Relaxed point defects in MgCd4Te5 (I-4m2)

Each is one defect in a periodic cell, named by the atoms that it adds and removes. Nearby atoms may have rearranged, and its site needn't be the most stable one. Unless it was free, the lattice is the bulk crystal's, which may come from another functional.

P in place of one Te atom (Cd20Mg5PTe24, charge +1), relaxed in r2SCAN+rVV10:
50
Lattice="9.2074 4.6037 0 4.6037 -9.2074 0 2.3018 2.3018 -16.2238" pbc="T T T"
Te 6.868 -0.029 -14.767
Te 11.551 -0.003 -14.702
Te 11.455 4.581 -14.718
Te 6.92 -4.625 -14.593
Te 11.489 -4.592 -14.594
Cd 9.187 0.471 -13.361
Cd 4.566 -0.148 -13.148
Cd 13.81 -0.084 -12.982
Cd 9.22 4.64 -12.984
Cd 9.216 -4.806 -12.935
Te 4.499 -2.352 -11.421
Te 4.645 2.04 -11.446
Te 13.814 -2.311 -11.296
Te 9.18 2.32 -11.334
Te 8.969 -2.997 -10.704
Cd 7.023 -6.602 -9.797
Cd 6.842 2.299 -9.745
Cd 11.49 2.464 -9.716
Cd 11.571 -2.483 -9.603
Cd 6.348 -2.24 -9.376
P 7.687 -4.309 -8.876
Te 11.451 0.03 -8.225
Te 2.347 0.213 -8.177
Te 11.722 -4.739 -7.979
Te 6.881 0.082 -8.011
Cd 9.168 -4.499 -6.791
Cd 9.224 -0.001 -6.444
Cd 4.547 0.141 -6.441
Cd 9.411 4.566 -6.398
Cd 4.069 -4.561 -6.162
Te 9.202 -2.349 -4.914
Te 4.568 2.498 -4.943
Te 4.618 -6.905 -4.819
Te 4.616 -2.203 -4.844
Te 9.273 2.281 -4.789
Cd 6.871 2.364 -3.294
Cd 6.961 -6.829 -3.224
Cd 11.463 -2.353 -3.224
Cd 6.948 -2.28 -3.222
Cd 2.345 -2.283 -3.127
Te 6.906 -4.565 -1.566
Te 11.529 -0.038 -1.581
Te 2.28 0.072 -1.583
Te 6.862 0.053 -1.627
Te 11.492 -4.615 -1.549
Mg 9.189 0.005 -0.095
Mg 4.594 -9.185 0
Mg 4.621 -4.694 -0.021
Mg 9.183 -4.64 -0.004
Mg 4.573 0.055 -0.034

P in place of one Te atom (Cd20Mg5PTe24, charge +3), relaxed in r2SCAN+rVV10:
50
Lattice="9.2074 4.6037 0 4.6037 -9.2074 0 2.3018 2.3018 -16.2238" pbc="T T T"
Te 6.866 -0.041 -14.742
Te 11.543 -0.016 -14.713
Te 11.434 4.539 -14.696
Te 6.891 -4.668 -14.623
Te 11.478 -4.618 -14.599
Cd 9.197 0.494 -13.383
Cd 4.551 -0.137 -13.159
Cd 9.179 -4.885 -13.026
Cd 13.797 -0.067 -13.019
Cd 9.19 4.622 -12.989
Te 4.529 -2.369 -11.409
Te 4.604 2.014 -11.397
Te 13.76 -2.303 -11.319
Te 9.183 2.319 -11.316
Te 9.049 -3.138 -10.682
Cd 6.927 -6.601 -9.824
Cd 6.846 2.242 -9.767
Cd 11.502 2.495 -9.737
Cd 11.634 -2.402 -9.509
Cd 6.487 -2.16 -9.512
P 7.78 -4.35 -8.896
Te 11.449 0.083 -8.2
Te 2.293 0.232 -8.184
Te 11.664 -4.769 -8.002
Te 6.867 0.055 -7.966
Cd 9.144 -4.418 -6.704
Cd 9.232 0.044 -6.427
Cd 4.479 0.162 -6.444
Cd 9.342 4.575 -6.402
Cd 4.07 -4.531 -6.136
Te 4.564 2.529 -4.951
Te 9.241 -2.293 -4.876
Te 4.639 -6.89 -4.832
Te 4.632 -2.165 -4.848
Te 9.262 2.309 -4.771
Cd 6.857 2.363 -3.275
Cd 6.961 -6.844 -3.21
Cd 6.95 -2.28 -3.209
Cd 11.522 -2.346 -3.187
Cd 2.36 -2.266 -3.138
Te 6.911 -4.562 -1.576
Te 11.555 -0.013 -1.59
Te 2.284 0.07 -1.581
Te 6.876 0.059 -1.632
Te 11.486 -4.615 -1.549
Mg 9.211 -0.017 -0.111
Mg 4.635 -4.701 -0.017
Mg 9.178 -4.662 -0.002
Mg 4.581 0.028 -0.042
Mg 9.2 4.564 -0.01

P in place of one Te atom (Cd20Mg5PTe24, charge +2, atomic moments summing to 0.6 μB), relaxed in r2SCAN+rVV10:
50
Lattice="9.2074 4.6037 0 4.6037 -9.2074 0 2.3018 2.3018 -16.2238" pbc="T T T"
Te 6.869 -0.035 -14.758
Te 11.557 -0.005 -14.711
Te 11.456 4.569 -14.708
Te 6.898 -4.639 -14.616
Te 11.488 -4.595 -14.595
Cd 9.198 0.489 -13.387
Cd 4.57 -0.127 -13.151
Cd 9.188 -4.857 -13.013
Cd 13.803 -0.067 -12.997
Cd 9.217 4.633 -12.995
Te 4.527 -2.353 -11.409
Te 4.629 2.039 -11.417
Te 13.783 -2.305 -11.311
Te 9.189 2.319 -11.335
Te 9.021 -3.123 -10.674
Cd 6.966 -6.623 -9.812
Cd 6.859 2.258 -9.764
Cd 11.495 2.475 -9.726
Cd 11.618 -2.43 -9.537
Cd 6.417 -2.207 -9.428
P 7.755 -4.348 -8.884
Te 11.451 0.06 -8.208
Te 2.317 0.215 -8.178
Te 11.677 -4.765 -7.998
Te 6.881 0.062 -7.99
Cd 9.164 -4.452 -6.71
Cd 9.232 0.023 -6.425
Cd 4.515 0.149 -6.441
Cd 9.368 4.574 -6.405
Cd 4.067 -4.551 -6.137
Te 9.21 -2.313 -4.887
Te 4.558 2.502 -4.947
Te 4.619 -6.906 -4.827
Te 4.622 -2.186 -4.85
Te 9.262 2.3 -4.789
Cd 6.863 2.365 -3.285
Cd 6.952 -6.833 -3.216
Cd 6.937 -2.276 -3.205
Cd 11.487 -2.344 -3.202
Cd 2.346 -2.273 -3.139
Te 6.906 -4.565 -1.57
Te 11.488 -4.616 -1.551
Te 11.531 -0.021 -1.588
Te 2.283 0.069 -1.585
Te 6.864 0.06 -1.624
Mg 9.194 0.003 -0.102
Mg 4.62 -4.689 -0.032
Mg 9.181 -4.642 -0.011
Mg 4.574 0.048 -0.038
Mg 9.2 4.6 -0.015

P in place of one Te atom (Cd40Mg10PTe49, charge -1), relaxed in r2SCAN+rVV10:
100
Lattice="13.8111 -4.6037 0 -4.6037 -13.8111 0 2.3018 2.3018 -16.2238" pbc="T T T"
Mg -2.288 -11.481 -16.193
Mg 2.293 -11.476 -16.197
Mg 6.911 -11.502 -16.217
Mg 11.514 -11.507 -16.178
Mg 2.3 -6.906 -16.177
Mg 6.902 -6.909 -16.215
Mg 11.519 -6.935 -16.195
Mg 2.292 -2.327 -16.191
Mg 6.904 -2.299 -16.221
Te 6.915 -13.811 -14.66
Te 6.897 -4.6 -14.656
Te 11.511 -4.605 -14.662
Te 2.302 0.003 -14.663
Te 6.906 0.008 -14.663
Te 11.56 -13.803 -14.616
Te 2.251 -9.201 -14.615
Te 6.906 -9.207 -14.648
Te 11.561 -9.212 -14.615
Te 2.252 -4.609 -14.615
Cd 4.609 -13.801 -13.014
Cd 9.235 -13.79 -13.011
Cd 4.581 -9.18 -13.015
Cd 9.232 -9.235 -13.017
Cd 4.576 -4.628 -13.008
Cd 9.204 -4.615 -13.013
Cd 13.814 -4.636 -12.999
Cd 4.601 0.033 -13
Cd -0.001 -8.944 -12.826
Cd 0.002 -4.862 -12.824
Te 9.22 -16.119 -11.385
Te 0.001 -11.452 -11.415
Te 4.61 -11.501 -11.374
Te 13.812 -6.962 -11.41
P 0 -6.904 -11.384
Te 9.204 -6.918 -11.374
Te 4.597 -2.296 -11.386
Te 9.21 -2.303 -11.38
Te 9.262 -11.511 -11.348
Te 4.546 -6.907 -11.345
Cd 11.77 -11.515 -9.946
Cd 2.036 -6.905 -9.941
Cd 2.279 -11.478 -9.752
Cd 6.937 -11.507 -9.759
Cd 6.874 -6.909 -9.761
Cd -2.272 -11.486 -9.744
Cd 11.532 -6.937 -9.749
Cd 2.278 -2.324 -9.745
Cd 6.898 -2.297 -9.746
Cd 11.521 -2.308 -9.746
Te 11.514 -13.757 -8.159
Te 11.515 -9.265 -8.159
Te 2.297 -9.15 -8.157
Te 2.299 -4.657 -8.159
Te 2.304 -13.798 -8.117
Te 6.91 -13.812 -8.111
Te 6.907 -9.207 -8.11
Te 6.902 -4.604 -8.11
Te 11.509 -4.616 -8.115
Te 2.303 0 -8.124
Cd -0.005 -13.804 -6.485
Cd 4.604 -13.805 -6.479
Cd 9.241 -13.803 -6.505
Cd 0 -9.204 -6.527
Cd 4.575 -9.197 -6.511
Cd 9.239 -9.218 -6.513
Cd 0 -4.606 -6.529
Cd 4.57 -4.611 -6.505
Cd 9.208 -4.608 -6.479
Cd 13.818 -4.609 -6.484
Te 9.209 -16.107 -4.855
Te -0.003 -11.497 -4.854
Te -0.003 -6.904 -4.861
Te -0.003 -2.314 -4.855
Te 4.595 -2.306 -4.853
Te 4.599 -11.495 -4.849
Te 9.208 -11.508 -4.848
Te 4.597 -6.905 -4.846
Te 9.209 -6.919 -4.85
Te 9.206 -2.301 -4.839
Cd 6.913 -16.11 -3.205
Cd -2.299 -11.503 -3.208
Cd 2.295 -11.504 -3.208
Cd 6.907 -11.512 -3.21
Cd 11.515 -11.518 -3.209
Cd 2.291 -6.909 -3.209
Cd 6.904 -6.917 -3.212
Cd 11.514 -6.912 -3.208
Cd 2.293 -2.304 -3.208
Cd 6.895 -2.297 -3.208
Te -2.301 -13.811 -1.565
Te 2.296 -13.807 -1.555
Te 6.917 -13.81 -1.555
Te 2.292 -9.207 -1.553
Te 6.913 -9.215 -1.552
Te 11.51 -9.213 -1.56
Te 2.291 -4.607 -1.555
Te 6.908 -4.608 -1.567
Te 11.525 -4.607 -1.56
Te -2.3 -9.209 -1.549
Mg 9.215 -4.603 0.001

P in place of one Te atom (Cd40Mg10PTe49, atomic moments summing to 0.6 μB), relaxed in r2SCAN+rVV10:
100
Lattice="13.8111 -4.6037 0 -4.6037 -13.8111 0 2.3018 2.3018 -16.2238" pbc="T T T"
Mg -2.29 -11.472 -16.184
Mg 2.287 -11.467 -16.182
Mg 6.908 -11.498 -16.214
Mg 11.512 -11.498 -16.174
Mg 2.293 -6.899 -16.171
Mg 6.9 -6.901 -16.213
Mg 11.517 -6.927 -16.191
Mg 2.288 -2.316 -16.185
Mg 6.901 -2.292 -16.217
Mg 11.513 -2.297 -16.219
Te 6.915 -13.806 -14.653
Te 11.51 -4.6 -14.655
Te 2.303 0.013 -14.654
Te 6.905 0.015 -14.652
Te 11.557 -13.788 -14.601
Te 2.244 -9.183 -14.583
Te 6.908 -9.198 -14.642
Te 11.558 -9.204 -14.606
Te 2.25 -4.601 -14.601
Te 6.897 -4.594 -14.649
Cd 4.609 -13.802 -13.01
Cd 9.225 -13.792 -13.005
Cd 4.589 -9.18 -13.005
Cd 9.229 -9.224 -13.011
Cd 4.58 -4.612 -13.003
Cd 9.204 -4.606 -13.009
Cd 13.813 -4.626 -13
Cd 4.599 0.034 -12.998
Cd -0.019 -8.963 -12.803
Cd -0.002 -4.843 -12.822
Te 9.217 -16.116 -11.377
Te 0 -11.453 -11.391
Te 4.615 -11.499 -11.369
P 0.01 -6.886 -11.375
Te 9.203 -6.909 -11.371
Te 13.812 -6.948 -11.403
Te 4.599 -2.287 -11.376
Te 9.208 -2.299 -11.374
Te 9.261 -11.507 -11.348
Te 4.556 -6.896 -11.34
Cd 11.754 -11.535 -9.946
Cd 2.054 -6.907 -9.937
Cd -2.286 -11.49 -9.733
Cd 2.288 -11.485 -9.739
Cd 6.933 -11.506 -9.747
Cd 6.883 -6.898 -9.745
Cd 11.529 -6.928 -9.746
Cd 2.279 -2.317 -9.739
Cd 6.899 -2.294 -9.737
Cd 11.515 -2.307 -9.74
Te 11.519 -13.757 -8.153
Te 11.524 -9.267 -8.171
Te 2.3 -9.148 -8.155
Te 2.295 -4.65 -8.157
Te 2.303 -13.799 -8.107
Te 6.91 -13.81 -8.107
Te 6.908 -9.203 -8.107
Te 6.899 -4.597 -8.098
Te 11.509 -4.614 -8.109
Te 2.302 0.003 -8.115
Cd -0.007 -13.802 -6.475
Cd 4.601 -13.803 -6.469
Cd 9.231 -13.799 -6.494
Cd 0.003 -9.201 -6.516
Cd 4.573 -9.194 -6.501
Cd 9.238 -9.216 -6.509
Cd -0.005 -4.604 -6.52
Cd 4.562 -4.606 -6.498
Cd 9.204 -4.602 -6.469
Cd 13.814 -4.606 -6.476
Te 9.213 -16.102 -4.852
Te -0.003 -11.492 -4.851
Te -0.003 -6.9 -4.857
Te -0.001 -2.311 -4.851
Te 4.599 -11.491 -4.845
Te 9.212 -11.503 -4.845
Te 4.596 -6.902 -4.843
Te 9.217 -6.918 -4.849
Te 4.591 -2.302 -4.848
Te 9.207 -2.296 -4.831
Cd 6.913 -16.104 -3.199
Cd -2.3 -11.498 -3.201
Cd 2.292 -11.499 -3.203
Cd 6.904 -11.506 -3.205
Cd 11.514 -11.512 -3.201
Cd 2.289 -6.905 -3.202
Cd 6.902 -6.912 -3.211
Cd 11.515 -6.905 -3.198
Cd 2.291 -2.298 -3.198
Cd 6.89 -2.291 -3.202
Te -2.301 -13.801 -1.556
Te 6.917 -13.803 -1.553
Te 6.912 -9.208 -1.551
Te 11.509 -9.207 -1.556
Te 6.906 -4.604 -1.567
Te 11.527 -4.596 -1.553
Te 2.289 -13.797 -1.547
Te -2.302 -9.203 -1.545
Te 2.287 -9.204 -1.547
Te 2.287 -4.603 -1.55
